Relaxed structures from a DFT study of these cases:
- MoO2Br2 adsorbed on a full inhibitor layer of (dimethylamino)trimethylsilane (bound by SiMe3(NMe2) + H* → SiC3H9* + C2H7N; 2.7 per nm²) on amorphous Al2O3 with 7.2 OH per nm²
- the reaction O-H* + MoO2Br2 → O-MoO2Br* + HBr at a full inhibitor layer of (dimethylamino)trimethylsilane (bound by SiMe3(NMe2) + H* → SiC3H9* + C2H7N; 2.7 per nm²) on amorphous Al2O3 with 7.2 OH per nm²
- the reaction MoO2Br2 → MoO2Br* + Br* at a full inhibitor layer of (dimethylamino)trimethylsilane (bound by SiMe3(NMe2) + H* → SiC3H9* + C2H7N; 2.7 per nm²) on amorphous Al2O3 with 7.2 OH per nm²
- the reaction O-[C3H9Si]* + MoO2Br2 → O-MoOBr2(O[C3H9Si])* at a full inhibitor layer of (dimethylamino)trimethylsilane (bound by SiMe3(NMe2) + H* → SiC3H9* + C2H7N; 2.7 per nm²) on amorphous Al2O3 with 7.2 OH per nm²
- MoO2Br2 adsorbed on a full inhibitor layer of (dimethylamino)trimethylsilane (bound by SiMe3(NMe2) + H* → SiC3H9* + C2H7N; 2.7 per nm²), less one molecule per cell, on amorphous Al2O3 with 7.2 OH per nm²
- the reaction O-H* + MoO2Br2 → O-MoO2Br* + HBr at a full inhibitor layer of (dimethylamino)trimethylsilane (bound by SiMe3(NMe2) + H* → SiC3H9* + C2H7N; 2.7 per nm²), less one molecule per cell, on amorphous Al2O3 with 7.2 OH per nm²
- the reaction O-[C3H9Si]* + MoO2Br2 → O-MoO2Br* + [C3H9Si]Br at a full inhibitor layer of (dimethylamino)trimethylsilane (bound by SiMe3(NMe2) + H* → SiC3H9* + C2H7N; 2.7 per nm²), less one molecule per cell, on amorphous Al2O3 with 7.2 OH per nm²

They can include metastable forms and reference structures, such as a clean host or a free molecule. Learned potentials proposed many of the starting structures, and made any amorphous part.

A slab (Al36Br2C6H30MoO63Si2), relaxed in r2SCAN+rVV10 with the first 52 atoms held:
140
Lattice="10.3634 0 0 -0.0736 10.699 0 0 0 27.5" pbc="T T F"
H 0.559 4.656 6
H 9.607 0.713 6.199
H 5.632 10.403 6.731
O 0.467 5.129 6.829
O 9.748 10.666 6.761
H 9.216 6.821 7.071
O 5.081 10.394 7.52
H 5.85 3.325 7.611
H 1.074 0.032 7.696
O 8.667 6.339 7.703
O 9.895 2.857 7.856
O 7.309 9.059 7.923
O 7.394 1.112 8.008
O 5.21 2.731 8.013
O 2.407 3.369 8.13
Al 9.449 4.684 8.081
Al 1.776 5.05 8.104
O 2.843 6.349 8.106
Al 8.641 10.293 8.097
O 1.708 0.529 8.281
Al 1.059 2.227 8.485
Al 5.694 1.061 8.626
O 7.882 4.029 8.639
O 9.609 8.793 8.656
Al 8.473 2.212 8.85
Al 5.698 9.097 8.78
Al 8.071 7.672 8.858
O 3.776 9.044 9.201
Al 3.864 3.176 9.336
O 0.419 4.942 9.326
O 9.387 0.712 9.424
Al 3.141 7.388 9.432
O 4.031 1.361 9.509
O 6.329 7.542 9.528
Al 2.936 10.63 9.5
O 5.972 10.427 9.972
Al 6.879 4.149 10.114
O 0.801 2.328 10.245
O 5.134 4.168 10.174
Al 10.305 8.272 10.16
O 1.593 7.613 10.329
O 9.011 7.104 10.36
O 7.605 2.534 10.503
O 2.728 4.054 10.619
Al 0.226 0.58 10.739
O 4.096 6.629 10.674
Al 0.954 4.024 10.781
O 1.936 10.629 10.955
O 7.274 5.504 11.122
Al 5.875 6.843 11.183
O 9.971 9.604 11.252
Al 4.009 4.947 11.604
Al 5.864 10.112 11.637
Al 8.894 5.928 11.705
O 10.073 4.556 11.957
Al 8.003 1.814 12.095
Al 1.998 7.278 12.08
O 9.726 1.312 12.209
O 6.374 8.458 12.206
O 4.375 10.554 12.513
O 6.856 0.55 12.579
O 2.492 5.657 12.574
O 5.236 5.979 12.62
O 0.292 7.435 12.661
Al 2.541 10.408 12.666
O 4.489 3.602 12.823
Al 10.113 9.137 12.899
O 2.742 8.545 13.067
O 7.591 3.109 13.177
O 2.312 1.433 13.31
O 8.635 5.937 13.508
O 0.893 10.247 13.518
Al 0.379 1.233 13.731
Al 3.517 2.535 13.818
Al 6.01 3.34 13.823
Al 9.722 4.36 13.835
Al 7.099 8.53 13.889
Al 5.437 0.229 14.016
O 8.85 8.603 13.962
Al 2.274 5.386 14.305
Al 5.156 6.166 14.323
O 0.238 2.904 14.366
O 5.068 1.888 14.501
O 0.577 5.546 14.542
Al 9.971 7.061 14.452
O 2.595 3.712 14.813
O 6.512 7.163 14.81
O 6.709 10.022 14.8
H 1.633 3.338 14.859
O 6.041 4.736 14.931
O 3.505 6.563 14.889
Al 2.875 8.336 14.925
O 4.139 9.728 14.931
O 9.446 0.864 14.969
Al 7.661 5.638 15.096
O 1.009 8.085 15.185
O 8.653 4.168 15.335
Al 9.254 2.538 15.799
H 4.48 9.763 15.843
Al 8.082 10.678 15.754
O 8.879 6.759 15.938
H 0.751 8.577 15.977
O 7.644 1.618 16.346
H 8.583 7.603 16.33
O 3.017 8.385 16.794
Br 1.989 0.491 16.936
O 8.553 9.469 16.887
H 7.095 1.833 17.102
H 0.772 5.62 17.098
H 2.948 7.508 17.191
O 10.153 2.638 17.254
H 2.218 4.634 17.437
O 5.033 10.253 17.642
C 1.291 5.035 17.862
H 8.397 4.846 18.337
Mo 3.512 9.892 18.312
H 6.433 8.034 18.4
Si 0.182 3.644 18.468
H 0.364 8.077 18.451
Si 8.551 9.285 18.53
H 7.804 6.931 18.567
H 1.562 5.699 18.688
C 7.388 7.881 18.907
H 8.721 1.004 19.01
H 7.049 0.407 19.137
C 10.277 8.841 19.095
H 0.555 9.726 19.099
C 8.972 4.395 19.151
C 8.096 0.174 19.352
H 2.037 2.336 19.483
H 8.344 3.636 19.625
O 3.429 0.173 19.671
Br 3.665 7.815 19.65
C 1.066 2.708 19.816
H 9.165 5.174 19.893
H 7.183 7.78 19.975
H 10.268 8.437 20.111
H 0.486 1.844 20.15
H 8.197 0.104 20.438
H 1.239 3.347 20.687

A slab (Al36Br2C6H30MoO63Si2), relaxed in r2SCAN+rVV10 with the first 52 atoms held:
140
Lattice="10.3634 0 0 -0.0736 10.699 0 0 0 27.5" pbc="T T F"
H 0.559 4.656 6
H 9.607 0.713 6.199
H 5.632 10.403 6.731
O 0.467 5.129 6.829
O 9.748 10.666 6.761
H 9.216 6.821 7.071
O 5.081 10.394 7.52
H 5.85 3.325 7.611
H 1.074 0.032 7.696
O 8.667 6.339 7.703
O 9.895 2.857 7.856
O 7.309 9.059 7.923
O 7.394 1.112 8.008
O 5.21 2.731 8.013
O 2.407 3.369 8.13
Al 9.449 4.684 8.081
Al 1.776 5.05 8.104
O 2.843 6.349 8.106
Al 8.641 10.293 8.097
O 1.708 0.529 8.281
Al 1.059 2.227 8.485
Al 5.694 1.061 8.626
O 7.882 4.029 8.639
O 9.609 8.793 8.656
Al 8.473 2.212 8.85
Al 5.698 9.097 8.78
Al 8.071 7.672 8.858
O 3.776 9.044 9.201
Al 3.864 3.176 9.336
O 0.419 4.942 9.326
O 9.387 0.712 9.424
Al 3.141 7.388 9.432
O 4.031 1.361 9.509
O 6.329 7.542 9.528
Al 2.936 10.63 9.5
O 5.972 10.427 9.972
Al 6.879 4.149 10.114
O 0.801 2.328 10.245
O 5.134 4.168 10.174
Al 10.305 8.272 10.16
O 1.593 7.613 10.329
O 9.011 7.104 10.36
O 7.605 2.534 10.503
O 2.728 4.054 10.619
Al 0.226 0.58 10.739
O 4.096 6.629 10.674
Al 0.954 4.024 10.781
O 1.936 10.629 10.955
O 7.274 5.504 11.122
Al 5.875 6.843 11.183
O 9.971 9.604 11.252
Al 4.009 4.947 11.604
Al 5.893 10.115 11.637
Al 8.888 5.924 11.705
O 10.072 4.561 11.96
Al 8.002 1.82 12.096
Al 1.994 7.272 12.074
O 9.722 1.312 12.199
O 6.38 8.447 12.191
O 4.39 10.537 12.476
O 6.87 0.555 12.584
O 2.479 5.65 12.571
O 5.235 5.979 12.619
O 0.301 7.46 12.696
Al 2.557 10.41 12.709
O 4.487 3.612 12.814
Al 10.096 9.158 12.902
O 2.763 8.521 13.05
O 7.587 3.12 13.176
O 2.284 1.462 13.278
O 8.631 5.942 13.51
O 0.891 10.245 13.541
Al 0.354 1.231 13.72
Al 3.488 2.562 13.789
Al 6.003 3.343 13.819
Al 9.712 4.362 13.841
Al 7.077 8.519 13.874
Al 5.347 0.247 14.015
O 8.827 8.625 13.965
Al 2.26 5.4 14.305
Al 5.149 6.155 14.32
O 0.214 2.894 14.368
O 5.034 1.911 14.492
O 0.563 5.549 14.549
Al 9.97 7.074 14.461
O 2.574 3.721 14.805
O 6.501 7.156 14.805
O 6.574 9.983 14.779
O 3.689 10.088 14.825
O 9.367 0.848 14.917
H 1.613 3.345 14.854
O 6.034 4.731 14.935
O 3.5 6.572 14.875
Al 2.864 8.37 14.89
Al 7.657 5.639 15.1
O 1.046 8.079 15.246
O 8.644 4.166 15.349
H 3.459 10.548 15.665
Al 7.99 10.661 15.708
Al 9.222 2.509 15.777
O 8.869 6.776 15.935
H 0.817 8.41 16.126
O 7.589 1.609 16.316
H 8.553 7.624 16.311
O 3.281 8.392 16.719
O 8.471 9.439 16.825
H 7.051 1.815 17.082
H 0.639 5.553 17.13
H 3.28 7.505 17.105
O 10.165 2.526 17.208
O 3.142 0.176 17.292
H 2.159 4.644 17.322
O 5.59 9.917 17.592
C 1.241 4.964 17.827
H 0.811 10.029 18.007
H 0.687 8.251 18.188
Mo 4.023 9.752 18.174
Si 0.268 3.481 18.44
Si 8.835 9.37 18.437
C 0.333 9.218 18.565
H 8.425 4.588 18.653
H 1.532 5.606 18.663
H 8.395 6.949 18.675
H 8.829 1.096 18.839
H 2.219 2.107 19.032
H 6.943 7.887 19.054
C 8.029 7.857 19.159
C 8.364 0.225 19.307
H 7.278 0.347 19.289
C 9.119 4.108 19.35
Br 3.838 7.569 19.468
C 1.352 2.484 19.581
H 0.677 9.284 19.602
H 8.584 3.297 19.848
H 0.822 1.62 19.989
H 9.377 4.848 20.111
H 8.253 7.765 20.225
Br 4.21 0.218 20.3
H 8.672 0.207 20.356
H 1.722 3.076 20.421

A slab (Al36C6H30O61Si2), relaxed in r2SCAN+rVV10 with the first 52 atoms held:
135
Lattice="10.3634 0 0 -0.0736 10.699 0 0 0 27.5" pbc="T T F"
H 0.559 4.656 6
H 9.607 0.713 6.199
H 5.632 10.403 6.731
O 0.467 5.129 6.829
O 9.748 10.666 6.761
H 9.216 6.821 7.071
O 5.081 10.394 7.52
H 5.85 3.325 7.611
H 1.074 0.032 7.696
O 8.667 6.339 7.703
O 9.895 2.857 7.856
O 7.309 9.059 7.923
O 7.394 1.112 8.008
O 5.21 2.731 8.013
O 2.407 3.369 8.13
Al 9.449 4.684 8.081
Al 1.776 5.05 8.104
O 2.843 6.349 8.106
Al 8.641 10.293 8.097
O 1.708 0.529 8.281
Al 1.059 2.227 8.485
Al 5.694 1.061 8.626
O 7.882 4.029 8.639
O 9.609 8.793 8.656
Al 8.473 2.212 8.85
Al 5.698 9.097 8.78
Al 8.071 7.672 8.858
O 3.776 9.044 9.201
Al 3.864 3.176 9.336
O 0.419 4.942 9.326
O 9.387 0.712 9.424
Al 3.141 7.388 9.432
O 4.031 1.361 9.509
O 6.329 7.542 9.528
Al 2.936 10.63 9.5
O 5.972 10.427 9.972
Al 6.879 4.149 10.114
O 0.801 2.328 10.245
O 5.134 4.168 10.174
Al 10.305 8.272 10.16
O 1.593 7.613 10.329
O 9.011 7.104 10.36
O 7.605 2.534 10.503
O 2.728 4.054 10.619
Al 0.226 0.58 10.739
O 4.096 6.629 10.674
Al 0.954 4.024 10.781
O 1.936 10.629 10.955
O 7.274 5.504 11.122
Al 5.875 6.843 11.183
O 9.971 9.604 11.252
Al 4.009 4.947 11.604
Al 5.879 10.122 11.641
Al 8.893 5.927 11.703
O 10.066 4.552 11.954
Al 8.007 1.817 12.092
Al 1.994 7.277 12.082
O 9.727 1.312 12.203
O 6.369 8.455 12.198
O 4.38 10.545 12.499
O 6.869 0.559 12.58
O 2.479 5.651 12.568
O 5.236 5.976 12.62
O 0.282 7.436 12.67
Al 2.547 10.396 12.688
O 4.495 3.599 12.803
Al 10.098 9.138 12.902
O 2.748 8.53 13.072
O 7.609 3.121 13.177
O 2.299 1.439 13.297
O 8.624 5.928 13.509
O 0.89 10.236 13.527
Al 0.374 1.222 13.716
Al 3.507 2.547 13.788
Al 6.014 3.343 13.806
Al 9.7 4.343 13.826
Al 7.073 8.522 13.878
Al 5.36 0.236 14.037
O 8.824 8.613 13.964
Al 2.26 5.395 14.302
Al 5.144 6.158 14.324
O 0.219 2.886 14.36
O 5.059 1.914 14.496
O 0.557 5.522 14.536
Al 9.959 7.047 14.45
H 1.622 3.336 14.833
O 2.582 3.71 14.793
O 6.503 7.154 14.805
O 6.623 10.003 14.791
O 9.425 0.836 14.947
O 6.038 4.726 14.928
O 3.499 6.552 14.88
Al 2.854 8.345 14.945
O 3.887 10.003 14.904
Al 7.654 5.625 15.093
O 0.991 8.046 15.189
O 8.651 4.155 15.354
Al 8.035 10.661 15.701
Al 9.267 2.513 15.778
O 8.861 6.753 15.942
H 3.902 10.083 15.875
H 0.822 8.378 16.081
O 7.643 1.609 16.329
H 8.538 7.604 16.298
O 3.072 8.605 16.687
O 8.407 9.443 16.861
H 7.091 1.863 17.07
H 0.807 5.544 17.115
O 10.221 2.545 17.209
H 2.288 4.583 17.317
H 2.914 7.895 17.309
C 1.383 4.937 17.819
H 0.287 7.824 18.267
H 0.776 9.531 18.283
Si 0.341 3.499 18.43
Si 8.671 9.287 18.478
H 8.578 4.736 18.573
H 7.768 6.984 18.632
H 1.691 5.574 18.654
C 0.092 8.8 18.724
H 8.935 1.018 18.874
H 6.498 8.183 18.916
H 2.237 2.064 19.108
C 7.546 7.94 19.113
C 8.37 0.204 19.334
H 7.304 0.445 19.275
C 9.205 4.21 19.3
C 1.364 2.481 19.617
H 8.6 3.427 19.765
H 0.348 8.711 19.784
H 0.791 1.645 20.024
H 9.477 4.928 20.078
H 7.66 7.794 20.19
H 8.633 0.165 20.394
H 1.724 3.081 20.457

A slab (Al36C6H30O61Si2), relaxed in r2SCAN+rVV10 with the first 52 atoms held:
135
Lattice="10.3634 0 0 -0.0736 10.699 0 0 0 27.5" pbc="T T F"
H 0.559 4.656 6
H 9.607 0.713 6.199
H 5.632 10.403 6.731
O 0.467 5.129 6.829
O 9.748 10.666 6.761
H 9.216 6.821 7.071
O 5.081 10.394 7.52
H 5.85 3.325 7.611
H 1.074 0.032 7.696
O 8.667 6.339 7.703
O 9.895 2.857 7.856
O 7.309 9.059 7.923
O 7.394 1.112 8.008
O 5.21 2.731 8.013
O 2.407 3.369 8.13
Al 9.449 4.684 8.081
Al 1.776 5.05 8.104
O 2.843 6.349 8.106
Al 8.641 10.293 8.097
O 1.708 0.529 8.281
Al 1.059 2.227 8.485
Al 5.694 1.061 8.626
O 7.882 4.029 8.639
O 9.609 8.793 8.656
Al 8.473 2.212 8.85
Al 5.698 9.097 8.78
Al 8.071 7.672 8.858
O 3.776 9.044 9.201
Al 3.864 3.176 9.336
O 0.419 4.942 9.326
O 9.387 0.712 9.424
Al 3.141 7.388 9.432
O 4.031 1.361 9.509
O 6.329 7.542 9.528
Al 2.936 10.63 9.5
O 5.972 10.427 9.972
Al 6.879 4.149 10.114
O 0.801 2.328 10.245
O 5.134 4.168 10.174
Al 10.305 8.272 10.16
O 1.593 7.613 10.329
O 9.011 7.104 10.36
O 7.605 2.534 10.503
O 2.728 4.054 10.619
Al 0.226 0.58 10.739
O 4.096 6.629 10.674
Al 0.954 4.024 10.781
O 1.936 10.629 10.955
O 7.274 5.504 11.122
Al 5.875 6.843 11.183
O 9.971 9.604 11.252
Al 4.009 4.947 11.604
Al 5.878 10.122 11.641
Al 8.893 5.926 11.702
O 10.065 4.549 11.953
Al 8.007 1.817 12.092
Al 1.994 7.276 12.081
O 9.727 1.311 12.205
O 6.369 8.455 12.198
O 4.379 10.545 12.5
O 6.868 0.559 12.58
O 2.479 5.65 12.568
O 5.236 5.975 12.62
O 0.282 7.435 12.668
Al 2.546 10.395 12.688
O 4.497 3.598 12.801
Al 10.098 9.138 12.901
O 2.747 8.53 13.073
O 7.609 3.121 13.177
O 2.299 1.438 13.299
O 8.624 5.927 13.508
O 0.889 10.236 13.527
Al 0.374 1.222 13.719
Al 3.508 2.545 13.787
Al 6.014 3.342 13.806
Al 9.699 4.341 13.826
Al 7.073 8.522 13.879
Al 5.36 0.235 14.037
O 8.824 8.612 13.962
Al 2.26 5.394 14.302
Al 5.143 6.158 14.323
O 0.22 2.885 14.365
Al 9.958 7.045 14.448
O 5.059 1.914 14.497
O 0.557 5.521 14.534
H 1.625 3.336 14.835
O 2.584 3.709 14.791
O 6.503 7.154 14.805
O 6.624 10.005 14.791
O 6.037 4.726 14.927
O 3.499 6.553 14.879
Al 2.853 8.343 14.946
O 3.892 9.996 14.909
O 9.428 0.838 14.954
Al 7.653 5.624 15.091
O 0.989 8.044 15.189
O 8.65 4.154 15.354
Al 8.035 10.663 15.703
Al 9.271 2.516 15.787
O 8.86 6.752 15.94
H 3.914 10.072 15.879
H 0.817 8.377 16.08
O 7.645 1.61 16.334
H 8.535 7.606 16.286
O 3.067 8.596 16.692
O 8.403 9.438 16.856
H 0.968 5.524 17.033
H 7.086 1.866 17.068
O 10.215 2.566 17.227
H 2.372 4.479 17.34
H 2.926 7.872 17.302
C 1.473 4.912 17.786
H 0.072 7.634 18.209
H 8.646 4.97 18.307
Si 0.306 3.58 18.412
Si 8.572 9.229 18.479
H 0.693 9.276 18.477
H 1.783 5.566 18.606
H 7.427 7.028 18.553
H 6.278 8.35 18.78
C 10.288 8.557 18.778
H 9.024 0.936 18.884
C 7.282 7.999 19.032
C 9.168 4.451 19.116
H 7.362 0.487 19.315
H 2.101 2.16 19.347
C 8.407 0.163 19.351
H 8.465 3.757 19.584
C 1.188 2.611 19.743
H 0.092 8.312 19.83
H 9.441 5.203 19.862
H 0.564 1.804 20.133
H 7.319 7.831 20.111
H 8.688 0.097 20.405
H 1.471 3.251 20.583

A slab (Al36Br2C6H30MoO63Si2), relaxed in r2SCAN+rVV10 with the first 52 atoms held:
140
Lattice="10.3634 0 0 -0.0736 10.699 0 0 0 27.5" pbc="T T F"
H 0.559 4.656 6
H 9.607 0.713 6.199
H 5.632 10.403 6.731
O 0.467 5.129 6.829
O 9.748 10.666 6.761
H 9.216 6.821 7.071
O 5.081 10.394 7.52
H 5.85 3.325 7.611
H 1.074 0.032 7.696
O 8.667 6.339 7.703
O 9.895 2.857 7.856
O 7.309 9.059 7.923
O 7.394 1.112 8.008
O 5.21 2.731 8.013
O 2.407 3.369 8.13
Al 9.449 4.684 8.081
Al 1.776 5.05 8.104
O 2.843 6.349 8.106
Al 8.641 10.293 8.097
O 1.708 0.529 8.281
Al 1.059 2.227 8.485
Al 5.694 1.061 8.626
O 7.882 4.029 8.639
O 9.609 8.793 8.656
Al 8.473 2.212 8.85
Al 5.698 9.097 8.78
Al 8.071 7.672 8.858
O 3.776 9.044 9.201
Al 3.864 3.176 9.336
O 0.419 4.942 9.326
O 9.387 0.712 9.424
Al 3.141 7.388 9.432
O 4.031 1.361 9.509
O 6.329 7.542 9.528
Al 2.936 10.63 9.5
O 5.972 10.427 9.972
Al 6.879 4.149 10.114
O 0.801 2.328 10.245
O 5.134 4.168 10.174
Al 10.305 8.272 10.16
O 1.593 7.613 10.329
O 9.011 7.104 10.36
O 7.605 2.534 10.503
O 2.728 4.054 10.619
Al 0.226 0.58 10.739
O 4.096 6.629 10.674
Al 0.954 4.024 10.781
O 1.936 10.629 10.955
O 7.274 5.504 11.122
Al 5.875 6.843 11.183
O 9.971 9.604 11.252
Al 4.009 4.947 11.604
Al 5.893 10.108 11.632
Al 8.887 5.925 11.709
O 10.072 4.562 11.961
Al 8.003 1.819 12.093
Al 1.994 7.274 12.078
O 9.72 1.309 12.198
O 6.385 8.447 12.188
O 4.391 10.529 12.468
O 6.859 0.561 12.584
O 2.479 5.651 12.573
O 5.232 5.981 12.617
O 0.3 7.461 12.7
Al 2.56 10.406 12.72
O 4.489 3.608 12.8
Al 10.094 9.158 12.903
O 2.761 8.516 13.068
O 7.598 3.119 13.174
O 2.282 1.464 13.276
O 8.629 5.942 13.517
O 0.889 10.245 13.543
Al 0.351 1.231 13.719
Al 3.489 2.566 13.78
Al 6.007 3.345 13.804
Al 9.704 4.362 13.844
Al 7.075 8.516 13.873
Al 5.366 0.263 13.988
O 8.825 8.627 13.966
Al 2.258 5.403 14.307
Al 5.152 6.152 14.318
O 0.209 2.893 14.367
O 5.036 1.916 14.481
Al 9.964 7.071 14.464
O 0.561 5.547 14.553
H 1.614 3.345 14.849
O 2.574 3.721 14.798
O 6.5 7.156 14.801
O 6.566 9.983 14.774
O 3.663 10.122 14.807
O 9.366 0.846 14.917
O 6.039 4.726 14.911
O 3.505 6.567 14.88
Al 2.852 8.354 14.913
Al 7.649 5.638 15.12
O 1.038 8.071 15.255
O 8.645 4.167 15.359
H 3.414 10.639 15.595
Al 7.983 10.659 15.702
Al 9.221 2.508 15.775
O 8.867 6.777 15.944
H 0.827 8.337 16.161
O 7.582 1.611 16.3
H 8.548 7.623 16.324
O 3.249 8.423 16.723
O 8.473 9.448 16.826
H 7.003 1.837 17.03
H 0.776 5.503 17.13
O 10.175 2.51 17.203
H 2.24 4.512 17.341
H 4.179 6.326 17.265
O 3.422 0.421 17.488
O 5.649 9.695 17.629
C 1.339 4.887 17.836
H 0.813 10.208 17.848
Mo 3.981 9.588 17.899
Br 5.287 5.914 18.069
H 0.791 8.445 18.192
Si 0.279 3.458 18.439
Si 8.89 9.46 18.423
H 8.506 4.692 18.533
C 0.396 9.424 18.489
H 1.656 5.519 18.671
H 8.496 7.031 18.732
H 8.763 1.19 18.805
H 2.134 1.991 19.146
C 8.346 0.299 19.276
H 7.256 0.356 19.251
C 9.125 4.175 19.273
C 8.216 7.943 19.262
H 7.128 7.979 19.329
H 0.762 9.606 19.502
C 1.27 2.437 19.646
H 8.514 3.398 19.738
H 9.383 4.901 20.048
H 0.672 1.623 20.063
Br 3.665 9.073 20.237
H 8.654 0.301 20.326
H 8.613 7.864 20.278
H 1.637 3.042 20.478

A slab (Al36BrC6H29MoO63Si2), relaxed in r2SCAN+rVV10 with the first 52 atoms held:
138
Lattice="10.3634 0 0 -0.0736 10.699 0 0 0 27.5" pbc="T T F"
H 0.559 4.656 6
H 9.607 0.713 6.199
H 5.632 10.403 6.731
O 0.467 5.129 6.829
O 9.748 10.666 6.761
H 9.216 6.821 7.071
O 5.081 10.394 7.52
H 5.85 3.325 7.611
H 1.074 0.032 7.696
O 8.667 6.339 7.703
O 9.895 2.857 7.856
O 7.309 9.059 7.923
O 7.394 1.112 8.008
O 5.21 2.731 8.013
O 2.407 3.369 8.13
Al 9.449 4.684 8.081
Al 1.776 5.05 8.104
O 2.843 6.349 8.106
Al 8.641 10.293 8.097
O 1.708 0.529 8.281
Al 1.059 2.227 8.485
Al 5.694 1.061 8.626
O 7.882 4.029 8.639
O 9.609 8.793 8.656
Al 8.473 2.212 8.85
Al 5.698 9.097 8.78
Al 8.071 7.672 8.858
O 3.776 9.044 9.201
Al 3.864 3.176 9.336
O 0.419 4.942 9.326
O 9.387 0.712 9.424
Al 3.141 7.388 9.432
O 4.031 1.361 9.509
O 6.329 7.542 9.528
Al 2.936 10.63 9.5
O 5.972 10.427 9.972
Al 6.879 4.149 10.114
O 0.801 2.328 10.245
O 5.134 4.168 10.174
Al 10.305 8.272 10.16
O 1.593 7.613 10.329
O 9.011 7.104 10.36
O 7.605 2.534 10.503
O 2.728 4.054 10.619
Al 0.226 0.58 10.739
O 4.096 6.629 10.674
Al 0.954 4.024 10.781
O 1.936 10.629 10.955
O 7.274 5.504 11.122
Al 5.875 6.843 11.183
O 9.971 9.604 11.252
Al 4.009 4.947 11.604
Al 5.894 10.107 11.63
Al 8.888 5.922 11.704
O 10.072 4.558 11.962
Al 7.999 1.824 12.095
Al 1.993 7.271 12.075
O 9.716 1.311 12.199
O 6.383 8.445 12.186
O 4.391 10.534 12.454
O 6.857 0.563 12.582
O 2.475 5.648 12.572
O 5.236 5.98 12.621
O 0.3 7.461 12.701
Al 2.561 10.407 12.727
O 4.484 3.616 12.808
Al 10.091 9.159 12.903
O 2.758 8.515 13.059
O 7.583 3.123 13.176
O 2.273 1.47 13.275
O 8.63 5.939 13.511
O 0.884 10.245 13.548
Al 0.342 1.229 13.722
Al 3.478 2.571 13.779
Al 5.998 3.352 13.816
Al 9.71 4.357 13.846
Al 7.069 8.515 13.87
Al 5.358 0.272 13.976
O 8.819 8.624 13.962
Al 2.259 5.408 14.309
Al 5.144 6.159 14.324
O 0.203 2.886 14.38
O 5.026 1.92 14.483
Al 9.966 7.07 14.458
O 0.559 5.543 14.554
O 2.572 3.726 14.806
O 6.5 7.156 14.807
O 6.545 9.979 14.762
O 3.62 10.149 14.766
O 9.347 0.841 14.914
H 1.617 3.349 14.866
O 6.031 4.733 14.936
O 3.5 6.579 14.869
Al 2.847 8.354 14.903
Al 7.654 5.637 15.098
O 1.038 8.065 15.257
O 8.641 4.165 15.356
H 3.314 10.692 15.515
Al 7.956 10.662 15.696
Al 9.207 2.502 15.778
O 8.866 6.776 15.936
H 0.844 8.277 16.18
O 7.561 1.611 16.295
H 8.54 7.629 16.292
O 3.265 8.474 16.7
O 8.414 9.428 16.809
H 6.989 1.815 17.037
O 10.136 2.488 17.222
H 0.691 5.469 17.165
O 3.152 0.48 17.399
H 2.187 4.54 17.395
O 5.529 10.008 17.55
Mo 3.877 9.732 17.832
C 1.266 4.874 17.881
H 0.737 9.913 18.04
H 0.554 8.135 18.2
Si 8.737 9.335 18.421
Si 0.243 3.417 18.47
H 8.431 4.583 18.626
C 0.225 9.109 18.582
H 1.549 5.523 18.715
H 8.195 6.928 18.651
H 8.791 1.061 18.832
H 6.772 7.934 18.963
C 7.85 7.852 19.119
H 2.149 2.003 19.153
C 8.311 0.199 19.301
H 7.228 0.342 19.279
C 9.091 4.088 19.345
H 0.556 9.16 19.621
C 1.257 2.387 19.652
H 8.519 3.293 19.831
H 0.687 1.529 20.019
H 9.35 4.825 20.11
H 8.023 7.754 20.194
Br 3.622 9.188 20.17
H 8.622 0.173 20.349
H 1.576 2.97 20.52
